Relaxed crystal structures

Ti3Nb2Si3 (P63/mcm), relaxed in r2SCAN:
{"group": "P6_3/mcm", "cell": {"a": 7.524, "c": 5.23}, "sites": [["Nb", "4d", "1/3", "2/3", 0], ["Ti", "6g", 0.2541, 0, 0.25], ["Si", "6g", 0.6139, 0, 0.25]]}

Ti2Nb3Si3 (P63/mcm), relaxed in r2SCAN:
{"group": "P6_3/mcm", "cell": {"a": 7.513, "c": 5.109}, "sites": [["Ti", "4d", "1/3", "2/3", 0], ["Nb", "6g", 0.2474, 0, 0.25], ["Si", "6g", 0.6018, 0, 0.25]]}

TiNb4Si3 (I4/mcm), relaxed in r2SCAN:
{"group": "I4/mcm", "cell": {"a": 6.527, "c": 11.895}, "sites": [["Ti", "4c", 0, 0, 0], ["Nb", "16l", 0.1668, 0.6668, 0.1483], ["Si", "4a", 0, 0, 0.25], ["Si", "8h", 0.3701, 0.8701, 0]]}

Nb2NiSi2 (Cm), relaxed in r2SCAN:
{"group": "Cm", "cell": {"a": 9.533, "b": 3.638, "c": 12.554, "beta": 90.7}, "sites": [["Nb", "2a", 0.424, 0, 0.115], ["Nb", "2a", 0.5534, 0, 0.619], ["Nb", "2a", 0.4217, 0, 0.383], ["Nb", "2a", 0.5558, 0, 0.8865], ["Nb", "2a", 0.1142, 0, 0.2515], ["Nb", "2a", 0.8613, 0, 0.7539], ["Ni", "2a", 0.2672, 0, 0.5995], ["Ni", "2a", 0.7091, 0, 0.4045], ["Ni", "2a", 0.2699, 0, 0.9096], ["Si", "2a", 0.1211, 0, 0.0476], ["Si", "2a", 0.8719, 0, 0.5396], ["Si", "2a", 0.1033, 0, 0.463], ["Si", "2a", 0.8742, 0, 0.9682], ["Si", "2a", 0.822, 0, 0.2435], ["Si", "2a", 0.1467, 0, 0.7537]]}

TiNbNiSi2 (Cm), relaxed in r2SCAN:
{"group": "Cm", "cell": {"a": 9.473, "b": 3.66, "c": 12.446, "beta": 90.23}, "sites": [["Ti", "2a", 0.424, 0, 0.114], ["Nb", "2a", 0.5695, 0, 0.6225], ["Nb", "2a", 0.4401, 0, 0.3798], ["Ti", "2a", 0.5746, 0, 0.8893], ["Ti", "2a", 0.1372, 0, 0.2547], ["Nb", "2a", 0.8735, 0, 0.7539], ["Ni", "2a", 0.2826, 0, 0.5983], ["Ni", "2a", 0.7258, 0, 0.405], ["Ni", "2a", 0.2854, 0, 0.9136], ["Si", "2a", 0.1257, 0, 0.0484], ["Si", "2a", 0.889, 0, 0.5401], ["Si", "2a", 0.1195, 0, 0.4627], ["Si", "2a", 0.8914, 0, 0.9667], ["Si", "2a", 0.8466, 0, 0.2451], ["Si", "2a", 0.1608, 0, 0.7576]]}

Ti3Nb3Ni4Si6 (Cm), no spin, relaxed in r2SCAN:
{"group": "Cm", "cell": {"a": 9.625, "b": 3.672, "c": 12.408, "beta": 89.94}, "sites": [["Ti", "2a", 0.43, 0, 0.116], ["Nb", "2a", 0.5593, 0, 0.6185], ["Nb", "2a", 0.4334, 0, 0.378], ["Ti", "2a", 0.5638, 0, 0.8834], ["Ti", "2a", 0.13, 0, 0.249], ["Nb", "2a", 0.8647, 0, 0.7486], ["Ni", "2a", 0.2731, 0, 0.5923], ["Ni", "2a", 0.7191, 0, 0.404], ["Ni", "2a", 0.2747, 0, 0.9118], ["Ni", "2a", 0.7194, 0, 0.0875], ["Si", "2a", 0.1056, 0, 0.0414], ["Si", "2a", 0.8828, 0, 0.5369], ["Si", "2a", 0.1104, 0, 0.4585], ["Si", "2a", 0.8883, 0, 0.9582], ["Si", "2a", 0.8425, 0, 0.2452], ["Si", "2a", 0.153, 0, 0.7529]]}

Nb4Ni3Si4 (Pm), relaxed in r2SCAN:
{"group": "Pm", "cell": {"a": 6.175, "b": 3.669, "c": 6.935, "beta": 88.41}, "sites": [["Nb", "1a", 0.019, 0, 0.676], ["Nb", "1b", 0.4841, 0.5, 0.1724], ["Nb", "1b", 0.9899, 0.5, 0.2946], ["Nb", "1a", 0.5045, 0, 0.8084], ["Ni", "1b", 0.3473, 0.5, 0.5591], ["Ni", "1b", 0.835, 0.5, 0.9122], ["Ni", "1a", 0.6524, 0, 0.4217], ["Si", "1a", 0.7874, 0, 0.0944], ["Si", "1b", 0.7225, 0.5, 0.5975], ["Si", "1b", 0.205, 0.5, 0.9033], ["Si", "1a", 0.2776, 0, 0.3716]]}

Nb3NiSi3 (Immm), relaxed in r2SCAN:
{"group": "Immm", "cell": {"a": 7.774, "b": 5.021, "c": 10.651}, "sites": [["Ni", "4i", 0, 0, 0.3304], ["Nb", "4f", 0.2035, 0.5, 0], ["Nb", "8m", 0.3019, 0, 0.1698], ["Si", "4h", 0, 0.2653, 0.5], ["Si", "8l", 0, 0.2526, 0.1547]]}

Nb3NiSi3 (Immm), relaxed in r2SCAN:
{"group": "Immm", "cell": {"a": 23.246, "b": 5.033, "c": 3.577}, "sites": [["Ni", "4e", 0.3328, 0, 0], ["Nb", "4f", 0.0653, 0.5, 0], ["Nb", "4f", 0.2664, 0.5, 0], ["Nb", "4f", 0.3997, 0.5, 0], ["Si", "4h", 0, 0.2442, 0.5], ["Si", "8n", 0.1658, 0.235, 0]]}

Nb3NiSi3 (Immm), relaxed in PBEsol:
{"group": "Immm", "cell": {"a": 23.132, "b": 5.029, "c": 3.55}, "sites": [["Ni", "4e", 0.3328, 0, 0], ["Nb", "4f", 0.0655, 0.5, 0], ["Nb", "4f", 0.2662, 0.5, 0], ["Nb", "4f", 0.3999, 0.5, 0], ["Si", "4h", 0, 0.2446, 0.5], ["Si", "8n", 0.1658, 0.2339, 0]]}

Nb3NiSi3 (Immm), relaxed in r2SCAN:
{"group": "Immm", "cell": {"a": 7.747, "b": 15.095, "c": 3.578}, "sites": [["Ni", "4g", 0, 0.3329, 0], ["Nb", "4f", 0.199, 0.5, 0], ["Nb", "8n", 0.1997, 0.1667, 0], ["Si", "4h", 0, 0.0812, 0.5], ["Si", "4h", 0, 0.2434, 0.5], ["Si", "4h", 0, 0.4213, 0.5]]}

TiNb5Ni2Si6 (Imm2), relaxed in r2SCAN:
{"group": "Imm2", "cell": {"a": 5.04, "b": 3.569, "c": 23.163}, "sites": [["Ni", "2a", 0, 0, 0.3325], ["Ni", "2a", 0, 0, 0.6664], ["Ti", "2b", 0, 0.5, 0.0996], ["Nb", "2b", 0, 0.5, 0.232], ["Nb", "2b", 0, 0.5, 0.4341], ["Nb", "2b", 0, 0.5, 0.5642], ["Nb", "2b", 0, 0.5, 0.7646], ["Nb", "2b", 0, 0.5, 0.8987], ["Si", "4c", 0.2564, 0, 0.4998], ["Si", "4c", 0.2331, 0, 0.1637], ["Si", "4c", 0.2344, 0, 0.8329]]}

Nb3NiSi3 (C2/m), relaxed in r2SCAN:
{"group": "C2/m", "cell": {"a": 6.145, "b": 7.791, "c": 8.679, "beta": 89.77}, "sites": [["Ni", "4i", 0.6727, 0, 0.3289], ["Nb", "8j", 0.341, 0.2012, 0.1678], ["Nb", "4h", 0, 0.199, 0.5], ["Si", "4i", 0.018, 0, 0.2393], ["Si", "4i", 0.3227, 0, 0.9309], ["Si", "4i", 0.675, 0, 0.5878]]}

Nb3NiSi3 (C2/m), relaxed in r2SCAN:
{"group": "C2/m", "cell": {"a": 8.556, "b": 5.025, "c": 10.615, "beta": 114.48}, "sites": [["Ni", "4i", 0.0018, 0, 0.3288], ["Nb", "4i", 0.706, 0, 0.068], ["Nb", "4i", 0.7002, 0, 0.3982], ["Nb", "4i", 0.6946, 0, 0.7343], ["Si", "8j", 0.0041, 0.2552, 0.1551], ["Si", "4h", 0, 0.2625, 0.5]]}

Nb3NiSi3 (C2/m), relaxed in r2SCAN:
{"group": "C2/m", "cell": {"a": 9.556, "b": 3.641, "c": 12.812, "beta": 114.16}, "sites": [["Nb", "4i", 0.1338, 0, 0.1244], ["Nb", "4i", 0.5229, 0, 0.2741], ["Nb", "4i", 0.3146, 0, 0.421], ["Ni", "4i", 0.8366, 0, 0.1045], ["Si", "4i", 0.4059, 0, 0.0418], ["Si", "4i", 0.7991, 0, 0.2661], ["Si", "4i", 0.042, 0, 0.4242]]}
